Relaxed surfaces of GaSeSi2 (P3m1)

Miller indices refer to the conventional cell with roughly a = 3.8 Å, c = 28.5 Å. A slab's termination, or an adsorbate's site, needn't be the most stable one. Unless it was free, the lattice is the bulk crystal's, which may come from another functional.

A (0001) slab (4 Ga, 4 Se and 8 Si atoms), relaxed in r2SCAN+rVV10 with the first 9 atoms held:
16
Lattice="3.8109 0 0 -1.9054 3.3003 0 0 0 39.1885" pbc="T T F"
Si 0 2.2 13.631
Si 0 0 14.428
Si 0 0 16.781
Si 1.905 1.1 17.577
Si 1.905 1.1 19.931
Si 0 2.2 20.723
Ga 0 2.2 23.113
Se 0 0 24.239
Se 0 2.2 27.521
Se 0 0 6.97
Ga 1.905 1.1 8.095
Si 1.905 1.1 10.485
Si 0 2.2 11.277
Ga 0 0 28.653
Ga 0 0 31.087
Se 0 2.2 32.218

A (11-20) slab (24 Ga, 24 Se and 48 Si atoms), relaxed in r2SCAN+rVV10:
96
Lattice="6.6006 0 0 0 28.508 0 0 0 23.4672" pbc="T T F"
Si 2.345 12.39 6.596
Si 4.206 16.11 6.597
Si 4.489 9.364 6.655
Si 2.07 19.147 6.658
Se 6.536 5.813 6.898
Se 0.008 22.682 6.908
Se 2.268 2.435 6.978
Se 2.281 26.127 6.964
Ga 4.616 7.087 7.366
Si 2.474 10.197 7.416
Si 0.303 13.148 7.415
Si 6.248 15.351 7.417
Si 4.081 18.305 7.417
Ga 1.94 21.425 7.37
Ga 0.383 1.243 7.539
Ga 0.389 27.304 7.533
Si 3.184 13.064 8.747
Si 3.373 15.429 8.749
Ga 3.304 1.243 8.817
Se 3.261 5.671 8.849
Ga 1.043 6.723 8.796
Si 5.41 9.889 8.785
Si 1.152 18.605 8.784
Ga 5.512 21.762 8.804
Ga 3.31 27.302 8.813
Se 5.455 2.473 8.924
Si 1.024 9.121 8.869
Si 5.397 12.228 8.911
Si 1.16 16.266 8.91
Si 5.537 19.368 8.873
Se 3.303 22.833 8.854
Se 5.46 26.067 8.916
Si 2.153 12.289 10.723
Si 4.404 16.204 10.724
Ga 6.573 1.237 10.801
Se 2.189 2.34 10.783
Se 6.549 5.657 10.776
Ga 4.338 6.747 10.805
Si 4.352 9.147 10.752
Si 2.148 9.935 10.785
Si 6.543 13.073 10.812
Si 0.014 15.42 10.811
Si 4.412 18.557 10.788
Si 2.209 19.35 10.751
Ga 2.225 21.752 10.807
Se 0.015 22.841 10.775
Se 2.198 26.191 10.779
Ga 6.58 27.291 10.803
Ga 3.272 1.237 12.666
Se 5.489 2.34 12.684
Se 3.249 5.657 12.692
Ga 1.038 6.747 12.663
Si 1.052 9.147 12.715
Si 5.448 9.935 12.682
Si 5.454 12.289 12.744
Si 3.243 13.073 12.655
Si 3.314 15.42 12.656
Si 1.103 16.204 12.743
Si 1.111 18.557 12.679
Si 5.509 19.35 12.716
Ga 5.525 21.752 12.66
Se 3.315 22.841 12.692
Se 5.498 26.191 12.688
Ga 3.28 27.291 12.664
Se 2.155 2.473 14.544
Se 6.561 5.671 14.618
Si 4.324 9.121 14.598
Si 2.097 12.228 14.556
Si 4.461 16.266 14.557
Si 2.237 19.368 14.594
Se 0.003 22.833 14.613
Se 2.16 26.067 14.551
Ga 0.004 1.243 14.65
Ga 4.343 6.723 14.671
Si 2.11 9.889 14.682
Si 6.485 13.064 14.72
Si 0.073 15.429 14.719
Si 4.452 18.605 14.683
Ga 2.211 21.762 14.663
Ga 0.009 27.302 14.654
Ga 3.683 1.243 15.928
Ga 3.689 27.304 15.934
Ga 1.316 7.087 16.102
Si 5.774 10.197 16.052
Si 3.603 13.148 16.052
Si 2.947 15.351 16.05
Si 0.781 18.305 16.05
Ga 5.241 21.425 16.097
Se 5.568 2.435 16.489
Se 5.581 26.127 16.503
Se 3.235 5.813 16.569
Se 3.309 22.682 16.559
Si 1.188 9.364 16.812
Si 5.37 19.147 16.81
Si 5.645 12.39 16.871
Si 0.906 16.11 16.87

A (01-16) slab (32 Ga, 32 Se and 64 Si atoms), relaxed in r2SCAN+rVV10 with the first 50 atoms held:
128
Lattice="7.6217 0 0 0 34.7105 0 0 0 24.9571" pbc="T T F"
Ga 1.905 2.89 11.195
Ga 5.716 2.89 11.195
Si 0 12.521 11.202
Si 3.811 12.521 11.202
Si 0 16.36 11.215
Si 3.811 16.36 11.215
Si 0 20.202 11.225
Si 3.811 20.202 11.225
Si 0 24.045 11.234
Si 3.811 24.045 11.234
Ga 0 27.914 11.226
Ga 3.811 27.914 11.226
Se 0 8.379 11.4
Se 3.811 8.379 11.4
Se 1.905 33.417 11.422
Se 5.716 33.417 11.422
Se 0 4.447 11.453
Se 3.811 4.447 11.453
Se 0 30.093 12.391
Se 3.811 30.093 12.391
Ga 1.905 0.891 12.583
Ga 5.716 0.891 12.583
Ga 0 10.558 12.566
Ga 3.811 10.558 12.566
Si 0 14.427 12.558
Si 3.811 14.427 12.558
Si 0 18.27 12.567
Si 3.811 18.27 12.567
Si 0 22.112 12.577
Si 3.811 22.112 12.577
Si 0 25.951 12.59
Si 3.811 25.951 12.59
Ga 0 4.773 13.906
Ga 3.811 4.773 13.906
Si 1.905 14.404 13.913
Si 5.716 14.404 13.913
Si 1.905 18.243 13.925
Si 5.716 18.243 13.925
Si 1.905 22.085 13.935
Si 5.716 22.085 13.935
Si 1.905 25.928 13.945
Si 5.716 25.928 13.945
Ga 1.905 29.797 13.937
Ga 5.716 29.797 13.937
Se 0 0.589 14.133
Se 3.811 0.589 14.133
Se 1.905 10.262 14.111
Se 5.716 10.262 14.111
Se 1.905 6.33 14.163
Se 5.716 6.33 14.163
Si 0 13.686 6.853
Si 0 18.971 6.969
Se 3.811 26.096 6.991
Se 0 26.166 6.982
Si 0 11.067 7.249
Si 3.811 21.514 7.169
Ga 0 8.529 7.285
Ga 2.22 33.638 7.366
Ga 5.402 33.638 7.366
Si 3.811 11.424 7.746
Si 3.811 13.755 7.719
Si 3.811 19.251 7.741
Si 0 21.216 7.721
Se 1.906 7.255 7.932
Se 5.716 7.255 7.932
Se 0 32.38 8.041
Si 1.722 14.484 8.369
Si 5.9 14.484 8.369
Si 1.775 18.393 8.447
Si 5.847 18.393 8.447
Ga 1.897 26.04 8.39
Ga 5.725 26.04 8.39
Se 3.811 31.845 8.351
Si 1.978 22.157 8.493
Si 5.644 22.157 8.493
Ga 3.811 0.971 8.554
Se 1.974 2.706 8.664
Se 5.647 2.706 8.664
Si 1.825 10.747 8.67
Si 5.797 10.747 8.67
Ga 0 1.39 9.064
Se 1.904 28.224 9.737
Se 5.718 28.224 9.737
Ga 1.931 8.691 9.848
Ga 5.69 8.691 9.848
Si 1.88 16.413 9.764
Si 5.741 16.413 9.764
Si 1.908 24.099 9.846
Si 5.714 24.099 9.846
Si 1.925 12.704 9.897
Si 5.696 12.704 9.897
Si 1.91 20.247 9.905
Si 5.712 20.247 9.905
Ga 0 33.842 9.944
Ga 3.811 33.635 9.952
Si 1.871 27.798 15.202
Si 5.75 27.798 15.202
Ga 0 2.82 15.283
Ga 3.811 2.82 15.282
Ga 1.769 12.466 15.301
Ga 5.853 12.466 15.301
Si 1.807 16.348 15.281
Si 5.815 16.348 15.281
Si 2.032 20.113 15.361
Si 5.59 20.113 15.361
Si 1.755 24.067 15.395
Si 5.866 24.067 15.395
Si 0 19.201 16.032
Se 1.877 31.209 16.044
Se 5.745 31.209 16.044
Si 3.811 24.901 16.112
Si 3.811 17.122 16.293
Si 3.811 27.323 16.427
Si 0 27.328 16.548
Ga 1.905 5.602 16.601
Ga 5.717 5.602 16.601
Si 0 16.938 16.696
Se 1.906 3.007 16.781
Se 5.716 3.007 16.781
Se 3.811 12.604 16.829
Ga 0 29.737 16.773
Se 0 12.372 16.863
Si 3.811 19.54 16.897
Si 0 24.702 16.954
Ga 3.811 29.796 17.02
Ga 3.811 14.953 17.325
Se 0 6.386 17.723
Se 3.811 6.391 17.72
